Crystal record: Cs2MgSiTe4 (I-42m)

Cs2MgSiTe4 was derived from Cs2MgSnTe4 (I-42m; itself a constructed crystal) by replacing Sn by Si.

Method
Our DFT code relaxed the cell in r2SCAN, with our DFT code's soft PAW datasets, plane waves to 500 eV, Gaussian smearing of 0.02 eV. That geometry also served for G0W0@HSE06 (VASP). A copy was also relaxed with PBEsol (our DFT code).

Computing times, on virtual CPUs of a shared AMD EPYC server
Method | k-points | One run
r2SCAN (our DFT code) | 4×4×4 | 57 s on 1 CPU
PBEsol (our DFT code) | 4×4×4 | 32 s on 1 CPU
TPSS (VASP) | 4×4×4 | not given
rMS-RPBEl (VASP) | 4×4×4 | not given
DD-r2SCANH (VASP) | 2×2×2 | not given
HSE06 (VASP) | 2×2×2 | not given
G0W0@HSE06 (VASP) | 2×2×2 | not given
evGW@r2SCAN (VASP) | 2×2×2 | not given
One run is the wall time to compute the 8-atom cell from scratch, at fixed geometry with those k-points, plus any analysis of its bands, orbitals and charges, which differs between methods. One run of DD-r2SCANH (VASP) leaves out the run for its permittivity. Semilocal runs correct the energies, forces and stresses of HSE06 (VASP) for a coarse k-mesh, and a single run's time leaves them out.

The G0W0@HSE06 gap is rough, as its basis and k-mesh aren't fully converged. Spin-orbit coupling is left out of the properties listed below, though the crystal holds Te.

Properties
Band gap (eV): r2SCAN gives 1.93, G0W0@HSE06 gives 3.12, PBEsol gives 1.40
Formation energy (eV/atom): r2SCAN gives −0.904, PBEsol gives −0.723
Volume per atom (Å³): r2SCAN gives 38.71, PBEsol gives 36.41
Mean static permittivity: r2SCAN gives 7.6, PBEsol gives 8.6
Bulk modulus (GPa): PBEsol gives 17

In r2SCAN the gap is indirect; the valence edge is mainly Te p; the conduction edge is mainly Te p and Si s. evGW@r2SCAN tends to overestimate gaps. The self-consistent evGW@r2SCAN in the program VASP gives a band gap of 3.32 eV. rMS-RPBEl in the program VASP disagrees on the volume per atom, giving 42.61 Å³.

Stability
At 0 K, r2SCAN finds no imaginary vibration at the zone centre.

Structure
{"space_group": "I-42m (No. 121)", "abc_angstrom": [9.214, 9.214, 7.295], "angles": [90, 90, 90], "sites": [["Mg", "2a", 0, 0, 0], ["Si", "2b", 0, 0, 0.5], ["Te", "8i", 0.3481, 0.3481, 0.2199], ["Cs", "4c", 0, 0.5, 0]]}